Relaxed surfaces of Lu2YBa3NaLi2O9 (C2221)

Miller indices refer to the conventional cell with roughly a = 10.4 Å, b = 11.7 Å, c = 8.6 Å. A slab's termination, or an adsorbate's site, needn't be the most stable one. Unless it was free, the lattice is the bulk crystal's, which may come from another functional.

A (110) slab (12 Ba, 8 Li, 8 Lu, 4 Na, 36 O and 4 Y atoms), relaxed in r2SCAN+rVV10:
72
Lattice="7.8151 0 0 0 8.5564 0 0 0 31.0608" pbc="T T F"
Na 3.979 6.372 7.606
Ba 0.717 6.432 8.652
O 5.984 6.387 8.72
O 3.36 4.655 8.842
O 3.316 8.132 8.792
Y 5.415 0.001 9.25
Lu 5.433 4.286 9.326
Ba 2.27 2.202 9.372
O 7.687 0.403 9.474
O 7.665 3.875 9.476
O 5.094 2.161 9.612
Li 7.053 2.14 9.909
Li 6.363 6.424 10.701
Ba 3.185 6.423 11.045
O 0.419 6.419 11.225
O 5.604 4.827 11.346
O 5.611 8.024 11.341
Lu 0.037 0.035 11.644
Lu 0.026 4.247 11.647
O 2.182 0.534 11.988
O 7.354 2.138 12.033
O 2.168 3.729 11.95
Ba 4.585 2.081 12.202
Li 1.457 2.134 12.589
Li 0.836 6.422 13.158
O 2.691 6.438 13.641
Ba 5.607 6.422 13.662
O 0.128 4.817 13.834
O 0.14 8.02 13.845
Y 2.316 4.284 14.169
Lu 2.287 8.552 14.167
O 1.734 2.124 14.5
O 4.554 0.328 14.553
O 4.615 3.952 14.609
Ba 6.961 2.176 14.763
Na 3.71 2.142 15.37
Na 3.365 6.42 15.691
Ba 0.114 6.454 16.298
O 2.521 4.606 16.508
O 2.46 8.23 16.452
O 5.341 6.402 16.56
Y 4.759 0.006 16.892
Lu 4.788 4.274 16.894
O 6.947 0.539 17.227
O 6.935 3.742 17.216
Ba 1.469 2.144 17.399
O 4.384 2.16 17.42
Li 6.24 2.144 17.903
Li 5.618 6.412 18.472
Ba 2.491 6.359 18.859
O 7.537 6.416 19.028
O 4.893 4.812 19.073
O 4.907 8.007 19.111
Lu 7.039 4.313 19.417
Lu 7.05 8.525 19.414
O 1.472 0.549 19.715
O 1.464 3.746 19.72
O 6.656 2.141 19.836
Ba 3.89 2.145 20.016
Li 0.712 2.145 20.359
Li 0.023 6.418 21.152
O 1.981 6.439 21.449
O 7.204 4.681 21.587
O 7.226 8.153 21.585
Lu 1.642 0.008 21.735
Ba 4.805 6.48 21.688
Y 1.66 4.279 21.811
O 3.715 0.377 22.218
O 1.091 2.109 22.341
O 3.759 3.854 22.269
Ba 6.358 2.154 22.409
Na 3.097 2.094 23.455

A (010) slab (12 Ba, 8 Li, 8 Lu, 4 Na, 36 O and 4 Y atoms), relaxed in r2SCAN+rVV10:
72
Lattice="8.5564 0 0 0 10.516 0 0 0 27.5237" pbc="T T F"
Ba 2.139 0 8.301
Ba 6.357 1.83 8.56
Ba 6.477 8.686 8.56
Na 2.139 5.258 8.885
Na 6.417 5.258 9.382
O 0.43 1.603 9.454
O 3.859 1.602 9.454
O 4.192 5.21 9.5
O 0.087 5.306 9.5
O 0.419 8.914 9.454
O 3.849 8.913 9.454
O 6.417 0 10.338
Li 2.155 1.825 10.407
O 6.398 3.232 10.365
O 6.437 7.284 10.365
Li 2.123 8.691 10.407
Y 0.021 3.582 10.923
Y 4.257 6.934 10.923
Lu 8.553 0.003 11.041
Lu 4.266 3.575 10.953
Lu 0.013 6.941 10.953
Lu 4.282 10.513 11.041
O 2.139 0 11.403
Li 6.415 1.709 11.467
O 2.163 3.36 11.481
O 2.115 7.156 11.481
Li 6.42 8.807 11.467
O 4.778 1.737 12.32
O 8.053 1.728 12.325
O 4.644 5.219 12.339
O 8.191 5.297 12.339
O 4.782 8.788 12.325
O 8.057 8.779 12.32
Ba 2.139 5.258 13.463
Ba 2.132 1.722 13.671
Ba 2.146 8.794 13.671
Ba 6.41 3.536 13.853
Ba 6.424 6.98 13.853
Ba 6.417 0 14.06
O 0.366 0.039 15.185
O 0.5 3.521 15.204
O 3.775 3.53 15.199
O 0.503 6.986 15.199
O 3.779 6.995 15.204
O 3.913 10.477 15.185
O 6.442 1.898 16.043
O 6.393 8.618 16.043
Li 2.137 3.549 16.057
O 6.417 5.258 16.121
Li 2.142 6.967 16.057
Lu 0.003 5.261 16.483
Lu 4.275 5.255 16.483
Y 4.3 1.676 16.601
Lu 8.544 1.683 16.57
Lu 4.291 8.834 16.57
Y 8.535 8.84 16.601
Li 6.433 3.433 17.116
Li 6.402 7.083 17.116
O 2.12 2.026 17.159
O 2.139 5.258 17.186
O 2.159 8.49 17.159
O 8.47 0.048 18.023
O 4.365 10.468 18.023
Na 2.139 0 18.141
O 4.708 3.655 18.07
O 8.137 3.656 18.07
O 4.697 6.86 18.07
O 8.127 6.861 18.07
Na 6.417 0 18.639
Ba 2.079 3.428 18.964
Ba 2.199 7.088 18.964
Ba 6.417 5.258 19.223

A (110) slab (18 Ba, 12 Li, 12 Lu, 6 Na, 54 O and 6 Y atoms), relaxed in r2SCAN+rVV10 with the first 44 atoms held:
108
Lattice="7.8151 0 0 0 8.5564 0 0 0 38.8408" pbc="T T F"
O 4.553 0.331 14.549
O 4.611 3.948 14.613
Ba 6.957 2.19 14.774
Na 3.702 2.139 15.381
Na 3.373 6.417 15.68
Ba 0.119 6.468 16.287
O 2.464 8.226 16.448
O 2.523 4.609 16.512
O 5.349 6.4 16.545
Y 4.766 0 16.881
Lu 4.782 4.278 16.899
O 6.953 0.538 17.233
O 6.931 3.736 17.221
Ba 1.458 2.139 17.422
O 4.376 2.156 17.43
Li 6.229 2.139 17.907
Li 5.649 6.417 18.435
Ba 2.461 6.367 18.863
O 7.531 6.417 19.006
O 4.899 4.82 19.069
O 4.909 8.018 19.092
Lu 7.083 0 19.429
Lu 7.068 4.278 19.412
O 1.426 3.74 19.749
O 1.436 0.542 19.772
O 6.62 2.139 19.835
Ba 3.874 2.089 19.978
Li 0.687 2.139 20.406
Li 0.106 6.417 20.934
O 1.959 6.434 21.411
Ba 4.877 6.417 21.419
O 7.197 4.816 21.608
O 7.219 8.014 21.62
Lu 1.553 0 21.942
Y 1.569 4.278 21.96
O 3.813 0.331 22.329
O 0.986 2.122 22.296
O 3.871 3.948 22.393
Ba 6.217 2.19 22.554
Na 2.962 2.139 23.161
Na 2.633 6.417 23.46
Ba 7.194 6.468 24.067
O 1.724 8.226 24.228
O 1.783 4.609 24.292
Na 3.979 6.37 7.604
Ba 0.716 6.434 8.651
O 5.983 6.389 8.718
O 3.36 4.653 8.842
O 3.313 8.136 8.786
Y 5.414 0.001 9.248
Lu 5.431 4.286 9.326
Ba 2.27 2.197 9.371
O 7.684 0.404 9.472
O 7.664 3.876 9.475
O 5.093 2.161 9.613
Li 7.047 2.14 9.907
Li 6.361 6.425 10.7
Ba 3.183 6.423 11.044
O 0.417 6.419 11.224
O 5.602 4.828 11.346
O 5.608 8.024 11.339
Lu 0.032 0.037 11.645
Lu 0.025 4.245 11.646
O 2.179 0.535 11.986
O 7.35 2.139 12.035
O 2.166 3.729 11.953
Ba 4.584 2.077 12.204
Li 1.452 2.134 12.59
Li 0.835 6.422 13.155
O 2.688 6.437 13.638
Ba 5.606 6.416 13.657
O 0.124 4.817 13.834
O 0.139 8.018 13.844
Y 2.313 4.282 14.172
Lu 2.285 8.554 14.165
O 1.729 2.124 14.503
O 4.607 6.402 24.338
Y 4.022 0.003 24.669
Lu 4.05 4.276 24.676
O 6.211 0.539 25.007
O 6.197 3.74 24.997
Ba 0.729 2.138 25.184
O 3.647 2.159 25.203
Li 5.5 2.144 25.686
Li 4.884 6.412 26.251
Ba 1.751 6.355 26.637
O 6.801 6.417 26.805
O 4.156 4.813 26.854
O 4.17 8.007 26.887
Lu 6.303 4.315 27.196
Lu 6.31 8.524 27.195
O 0.733 0.55 27.495
O 0.727 3.746 27.502
O 5.918 2.141 27.617
Ba 3.153 2.145 27.797
Li 7.79 2.147 28.141
Li 7.103 6.419 28.934
O 1.242 6.439 29.228
O 6.466 4.682 29.369
O 6.487 8.154 29.366
Lu 0.904 0.008 29.514
Ba 4.066 6.476 29.47
Y 0.922 4.279 29.593
O 2.975 0.375 29.999
O 0.352 2.11 30.122
O 3.022 3.857 30.054
Ba 5.62 2.156 30.19
Na 2.356 2.092 31.237

A (010) slab (18 Ba, 12 Li, 12 Lu, 6 Na, 54 O and 6 Y atoms), relaxed in r2SCAN+rVV10 with the first 42 atoms held:
108
Lattice="8.5564 0 0 0 10.516 0 0 0 33.3055" pbc="T T F"
Ba 2.089 1.741 13.614
Ba 2.19 8.775 13.614
Ba 2.139 5.258 13.682
Ba 6.417 0 13.842
Ba 6.367 3.517 13.909
Ba 6.468 6.999 13.909
O 0.331 0.043 15.241
O 3.948 10.473 15.241
O 0.542 3.534 15.28
O 3.74 3.558 15.271
O 0.538 6.958 15.271
O 3.736 6.982 15.28
O 6.434 1.969 15.995
O 6.417 5.258 16.037
O 6.4 8.547 15.995
Li 2.139 3.569 16.26
Li 2.139 6.947 16.26
Na 2.139 0 16.43
Y 4.278 1.826 16.653
Lu 0 1.85 16.653
Lu 0 5.247 16.653
Lu 4.278 5.269 16.653
Y 0 8.69 16.653
Lu 4.278 8.666 16.653
Na 6.417 0 16.875
Li 6.417 3.569 17.045
Li 6.417 6.947 17.045
O 2.122 1.969 17.311
O 2.139 5.258 17.269
O 2.156 8.547 17.311
O 8.014 3.534 18.026
O 4.816 3.558 18.034
O 4.82 6.982 18.026
O 8.018 6.958 18.034
O 8.226 0.043 18.064
O 4.609 10.473 18.064
Ba 2.19 3.517 19.396
Ba 2.089 6.999 19.396
Ba 2.139 0 19.464
Ba 6.417 5.258 19.624
Ba 6.468 1.741 19.691
Ba 6.367 8.775 19.691
Ba 2.139 0 8.249
Ba 6.37 1.851 8.546
Ba 6.465 8.665 8.546
Na 2.139 5.258 8.898
O 0.431 1.601 9.417
O 3.851 1.597 9.415
Na 6.417 5.258 9.382
O 0.428 8.919 9.415
O 3.847 8.915 9.417
O 4.189 5.209 9.523
O 0.089 5.307 9.523
O 6.417 0 10.319
Li 2.148 1.845 10.355
O 6.397 3.242 10.362
O 6.438 7.274 10.362
Li 2.13 8.671 10.355
Lu 0.012 -0.001 10.98
Lu 4.267 0.001 10.98
Y 0.019 3.606 10.962
Lu 4.259 3.586 10.981
Lu 0.019 6.93 10.981
Y 4.259 6.91 10.962
O 2.139 0 11.387
Li 6.418 1.723 11.431
Li 6.417 8.793 11.431
O 2.158 3.338 11.489
O 2.12 7.178 11.489
O 4.78 1.72 12.296
O 8.056 1.707 12.305
O 4.779 8.809 12.305
O 8.055 8.796 12.296
O 4.624 5.21 12.369
O 8.211 5.306 12.369
O 3.932 5.21 20.937
O 0.346 5.306 20.937
O 0.501 1.707 21.001
O 3.777 1.72 21.009
O 0.501 8.796 21.009
O 3.778 8.809 21.001
O 6.398 3.338 21.816
O 6.436 7.178 21.816
O 6.417 0 21.919
Li 2.139 1.723 21.874
Li 2.14 8.793 21.874
Lu 4.29 0.001 22.325
Lu 8.545 -0.001 22.325
Lu 4.297 3.586 22.325
Y 8.538 3.606 22.344
Y 4.297 6.91 22.344
Lu 8.537 6.93 22.325
O 2.159 3.242 22.943
O 2.119 7.274 22.943
O 2.139 0 22.986
Li 6.408 1.845 22.95
Li 6.427 8.671 22.95
O 4.367 5.209 23.783
O 8.468 5.307 23.783
O 4.706 1.597 23.89
O 8.125 1.601 23.888
Na 2.139 5.258 23.923
O 4.71 8.915 23.888
O 8.129 8.919 23.89
Na 6.417 5.258 24.408
Ba 2.187 1.851 24.759
Ba 2.092 8.665 24.759
Ba 6.417 0 25.057
